Relaxed structures from a DFT study of these cases:
- a 2-atom Ir cluster on Rh(111)
- a single Ir adatom on Rh(111)
- a 3-atom Ir cluster on Rh(111)
- a 4-atom Ir cluster on Rh(111)
- a 5-atom Ir cluster on Rh(111)
- a 6-atom Ir cluster on Rh(111)

They can include metastable forms and reference structures, such as a clean host or a free molecule. Learned potentials proposed many of the starting structures, and made any amorphous part.

A slab (Ir6Rh64), relaxed in RPBE with the first 32 atoms held:
70
Lattice="10.9002 0 0 5.4501 9.4399 0 0 0 25.5347" pbc="T T F"
Rh 1.362 0.787 2.035
Rh 4.088 0.787 2.035
Rh 6.812 0.787 2.035
Rh 9.538 0.787 2.035
Rh 2.725 3.147 2.035
Rh 5.45 3.147 2.035
Rh 8.175 3.147 2.035
Rh 10.9 3.147 2.035
Rh 4.088 5.506 2.035
Rh 6.812 5.506 2.035
Rh 9.538 5.506 2.035
Rh 12.262 5.506 2.035
Rh 5.45 7.866 2.035
Rh 8.175 7.866 2.035
Rh 10.9 7.866 2.035
Rh 13.625 7.866 2.035
Rh 2.725 1.573 4.259
Rh 5.45 1.573 4.259
Rh 8.175 1.573 4.259
Rh 10.9 1.573 4.259
Rh 4.088 3.933 4.259
Rh 6.812 3.933 4.259
Rh 9.538 3.933 4.259
Rh 12.262 3.933 4.259
Rh 5.45 6.293 4.259
Rh 8.175 6.293 4.259
Rh 10.9 6.293 4.259
Rh 13.625 6.293 4.259
Rh 6.812 8.653 4.259
Rh 9.538 8.653 4.259
Rh 12.262 8.653 4.259
Rh 14.988 8.653 4.259
Rh 10.9 4.715 6.443
Rh 9.534 7.082 6.443
Rh 12.267 7.082 6.443
Rh 0 0 6.486
Rh 2.723 0.002 6.451
Rh 5.45 0.009 6.471
Rh 8.177 0.002 6.451
Rh 1.364 2.357 6.451
Rh 4.09 2.362 6.453
Rh 6.81 2.362 6.453
Rh 9.537 2.357 6.451
Rh 2.733 4.715 6.471
Rh 5.45 4.716 6.453
Rh 8.167 4.715 6.471
Rh 4.09 7.08 6.451
Rh 6.81 7.08 6.451
Rh 5.45 3.147 8.577
Rh 10.9 3.146 8.649
Rh 9.561 5.52 8.64
Rh 12.24 5.52 8.64
Rh 10.9 7.84 8.64
Rh 8.175 7.867 8.649
Rh 13.626 7.867 8.649
Rh 4.082 0.709 8.692
Rh 6.818 0.709 8.692
Rh 1.368 0.789 8.739
Rh 9.533 0.789 8.739
Rh 2.655 3.18 8.692
Rh 8.245 3.181 8.692
Rh 4.023 5.55 8.692
Rh 6.877 5.55 8.692
Rh 5.45 7.861 8.739
Ir 5.45 1.63 10.752
Ir 2.906 1.678 10.779
Ir 7.994 1.678 10.779
Ir 4.136 3.905 10.752
Ir 6.764 3.905 10.752
Ir 5.45 6.084 10.779

A slab (Ir6Rh64, net moment 1.5 μB), relaxed in r2SCAN+rVV10 with the first 32 atoms held:
70
Lattice="10.7147 0 0 5.3573 9.2792 0 0 0 25.1" pbc="T T F"
Rh 1.339 0.774 2
Rh 4.019 0.774 2
Rh 6.696 0.774 2
Rh 9.376 0.774 2
Rh 2.679 3.093 2
Rh 5.357 3.093 2
Rh 8.036 3.093 2
Rh 10.715 3.093 2
Rh 4.019 5.412 2
Rh 6.696 5.412 2
Rh 9.376 5.412 2
Rh 12.054 5.412 2
Rh 5.357 7.732 2
Rh 8.036 7.732 2
Rh 10.715 7.732 2
Rh 13.393 7.732 2
Rh 2.679 1.546 4.187
Rh 5.357 1.546 4.187
Rh 8.036 1.546 4.187
Rh 10.715 1.546 4.187
Rh 4.019 3.866 4.187
Rh 6.696 3.866 4.187
Rh 9.376 3.866 4.187
Rh 12.054 3.866 4.187
Rh 5.357 6.186 4.187
Rh 8.036 6.186 4.187
Rh 10.715 6.186 4.187
Rh 13.393 6.186 4.187
Rh 6.696 8.506 4.187
Rh 9.376 8.506 4.187
Rh 12.054 8.506 4.187
Rh 14.733 8.506 4.187
Rh 5.36 0.001 6.323
Rh 4.018 2.335 6.333
Rh 5.352 4.633 6.348
Rh 6.672 6.945 6.328
Rh 9.358 6.956 6.314
Rh 12.067 6.952 6.333
Rh 14.725 6.957 6.348
Rh 8.025 9.266 6.314
Rh 6.691 2.317 6.364
Rh 9.374 2.319 6.365
Rh 12.054 2.328 6.364
Rh 2.678 4.639 6.38
Rh 8.029 4.642 6.373
Rh 10.722 4.635 6.364
Rh 5.357 9.272 6.374
Rh 13.388 9.275 6.364
Rh 4.002 0.817 8.392
Rh 8.028 7.728 8.418
Rh 10.745 7.696 8.391
Rh 9.346 0.778 8.533
Rh 5.361 3.128 8.527
Rh 8.026 3.065 8.533
Rh 10.712 3.091 8.533
Rh 4.025 5.417 8.518
Rh 13.425 7.718 8.527
Rh 1.304 0.818 8.566
Rh 6.716 0.784 8.63
Rh 6.687 5.383 8.622
Rh 9.397 5.359 8.566
Rh 5.327 7.738 8.622
Rh 2.673 3.099 8.667
Rh 12.057 5.405 8.667
Ir 10.438 9.119 10.428
Ir 8.091 6.304 10.538
Ir 6.826 8.495 10.538
Ir 2.968 1.23 10.619
Ir 10.585 6.594 10.619
Ir 8.825 8.188 12.024

A slab (Ir6Rh64, net moment 1.9 μB), relaxed in RPBE with the first 32 atoms held:
70
Lattice="10.9002 0 0 5.4501 9.4399 0 0 0 25.5347" pbc="T T F"
Rh 1.362 0.787 2.035
Rh 4.088 0.787 2.035
Rh 6.812 0.787 2.035
Rh 9.538 0.787 2.035
Rh 2.725 3.147 2.035
Rh 5.45 3.147 2.035
Rh 8.175 3.147 2.035
Rh 10.9 3.147 2.035
Rh 4.088 5.506 2.035
Rh 6.812 5.506 2.035
Rh 9.538 5.506 2.035
Rh 12.262 5.506 2.035
Rh 5.45 7.866 2.035
Rh 8.175 7.866 2.035
Rh 10.9 7.866 2.035
Rh 13.625 7.866 2.035
Rh 2.725 1.573 4.259
Rh 5.45 1.573 4.259
Rh 8.175 1.573 4.259
Rh 10.9 1.573 4.259
Rh 4.088 3.933 4.259
Rh 6.812 3.933 4.259
Rh 9.538 3.933 4.259
Rh 12.262 3.933 4.259
Rh 5.45 6.293 4.259
Rh 8.175 6.293 4.259
Rh 10.9 6.293 4.259
Rh 13.625 6.293 4.259
Rh 6.812 8.653 4.259
Rh 9.538 8.653 4.259
Rh 12.262 8.653 4.259
Rh 14.988 8.653 4.259
Rh 5.449 -0.001 6.426
Rh 4.086 2.376 6.436
Rh 5.446 4.715 6.447
Rh 6.786 7.064 6.435
Rh 9.523 7.076 6.423
Rh 12.276 7.07 6.436
Rh 14.981 7.079 6.447
Rh 8.164 9.428 6.423
Rh 6.807 2.353 6.467
Rh 9.536 2.359 6.46
Rh 12.261 2.367 6.467
Rh 2.725 4.72 6.482
Rh 8.167 4.723 6.481
Rh 10.906 4.715 6.467
Rh 5.449 9.431 6.481
Rh 13.617 9.438 6.467
Rh 4.084 0.839 8.532
Rh 10.944 7.837 8.532
Rh 8.168 7.862 8.559
Rh 1.332 0.829 8.705
Rh 9.5 0.795 8.663
Rh 8.164 3.109 8.663
Rh 10.89 3.14 8.662
Rh 5.457 3.191 8.655
Rh 4.095 5.511 8.653
Rh 9.559 5.459 8.705
Rh 13.667 7.85 8.655
Rh 6.815 0.788 8.778
Rh 2.717 3.148 8.807
Rh 6.808 5.47 8.789
Rh 12.259 5.499 8.807
Rh 5.416 7.88 8.789
Ir 10.524 9.223 10.61
Ir 8.235 6.429 10.689
Ir 6.96 8.636 10.689
Ir 3.009 1.245 10.794
Ir 10.758 6.702 10.794
Ir 8.925 8.299 12.267
